Relaxed crystal structures

CsZnPO4 (Pna21), relaxed in HSE06:
{"group": "Pna2_1", "cell": {"a": 9.444, "b": 9.363, "c": 5.424}, "sites": [["Cs", "4a", 0.0044, 0.2013, 0], ["Zn", "4a", 0.1704, 0.5884, 0.0048], ["P", "4a", 0.193, 0.4141, 0.5055], ["O", "4a", 0.0336, 0.3865, 0.5108], ["O", "4a", 0.2297, 0.7803, 0.0975], ["O", "4a", 0.2323, 0.5407, 0.6746], ["O", "4a", 0.2424, 0.4498, 0.2412]]}

Zn2P2O7 (C2/m), relaxed in HSE06:
{"group": "C2/m", "cell": {"a": 6.582, "b": 8.299, "c": 4.53, "beta": 104.97}, "sites": [["Zn", "4h", 0, 0.3098, 0.5], ["P", "4i", 0.2145, 0, 0.907], ["O", "2a", 0, 0, 0], ["O", "4i", 0.3808, 0, 0.2119], ["O", "8j", 0.2208, 0.1519, 0.7227]]}

P2O5 (Fdd2), relaxed in HSE06:
{"group": "Fdd2", "cell": {"a": 16.453, "b": 8.066, "c": 5.55}, "sites": [["P", "16b", 0.0761, 0.077, 0.853], ["O", "8a", 0, 0, -0.0127], ["O", "16b", 0.116, 0.1709, 0.0711], ["O", "16b", 0.0583, 0.1682, 0.6356]]}

Cs2O2 (Immm), relaxed in HSE06:
{"group": "Immm", "cell": {"a": 4.339, "b": 7.571, "c": 6.514}, "sites": [["Cs", "4g", 0, 0.2574, 0], ["O", "4i", 0, 0, 0.3867]]}

P2O3 (Fdd2), relaxed in HSE06:
{"group": "Fdd2", "cell": {"a": 16.716, "b": 8.161, "c": 5.453}, "sites": [["P", "16b", 0.0791, 0.0687, 0.835], ["O", "8a", 0, 0, -0.0224], ["O", "16b", 0.1194, 0.1472, 0.0795]]}

PO2 (Cc), relaxed in HSE06:
{"group": "Cc", "cell": {"a": 5.334, "b": 8.243, "c": 8.194, "beta": 97.37}, "sites": [["P", "4a", 0.2246, 0.921, 0.155], ["P", "4a", 0.0868, 0.7898, 0.8379], ["O", "4a", 0.02, 0.846, 0.0198], ["O", "4a", 0.0519, 0.0289, 0.2516], ["O", "4a", 0.7996, 0.7255, 0.7767], ["O", "4a", 0.4366, -0.0028, 0.0896]]}

PO2 (Fdd2), relaxed in HSE06:
{"group": "Fdd2", "cell": {"a": 17.602, "b": 17.439, "c": 5.049}, "sites": [["P", "16b", 0.0535, 0.0964, 0.162], ["P", "16b", 0.0701, 0.9599, 0.8162], ["O", "16b", 0.0938, 0.0208, 0.0606], ["O", "16b", 0.9758, 0.1028, 0.0071], ["O", "16b", 0.1008, 0.1643, 0.0349], ["O", "16b", 0.047, 0.1016, 0.4478]]}

PO2 (R3), no spin, relaxed in HSE06:
{"group": "R3", "cell": {"a": 13.99, "c": 5.38}, "sites": [["P", "9b", 0.2071, 0.1012, 0.189], ["P", "9b", 0.1247, 0.8711, 0.1061], ["O", "9b", 0.1685, 0.1664, 0.0149], ["O", "9b", 0.1846, 0.0011, 0.0154], ["O", "9b", 0.3379, 0.1763, 0.1854], ["O", "9b", 0.1597, 0.073, 0.4361]]}

PO2 (Pnma), relaxed in HSE06:
{"group": "Pnma", "cell": {"a": 8.824, "b": 4.881, "c": 7.286}, "sites": [["P", "4c", 0.2554, 0.25, 0.3118], ["P", "4c", 0.9018, 0.25, 0.8219], ["O", "4c", 0.7671, 0.25, 0.9628], ["O", "4c", 0.0556, 0.25, 0.896], ["O", "8d", 0.1297, 0.0015, 0.3061]]}

P4O7 (P1), relaxed in HSE06:
{"group": "P1", "cell": {"a": 4.898, "b": 4.933, "c": 8.488, "alpha": 95.52, "beta": 98.24, "gamma": 112.95}, "sites": [["P", "1a", 0.295, 0.149, 0.157], ["P", "1a", 0.1906, 0.3205, 0.6667], ["P", "1a", 0.284, 0.8814, 0.8462], ["P", "1a", 0.894, 0.2995, 0.3414], ["O", "1a", 0.1558, 0.8733, 0.0162], ["O", "1a", 0.9016, 0.1846, 0.5142], ["O", "1a", 0.028, 0.0797, 0.2508], ["O", "1a", 0.0708, 0.0276, 0.7528], ["O", "1a", 0.0706, 0.5333, 0.7716], ["O", "1a", 0.5348, 0.0835, 0.2756], ["O", "1a", 0.4169, 0.4387, 0.1059]]}

CsPO3 (P21/c), relaxed in HSE06:
{"group": "P2_1/n", "cell": {"a": 12.812, "b": 4.369, "c": 6.897, "beta": 95.24}, "sites": [["Cs", "4e", 0.4087, 0.8729, 0.7239], ["P", "4e", 0.3172, 0.5065, 0.1867], ["O", "4e", 0.2764, 0.255, 0.3334], ["O", "4e", 0.4133, -0.3588, 0.2891], ["O", "4e", 0.3202, 0.3738, -0.0112]]}
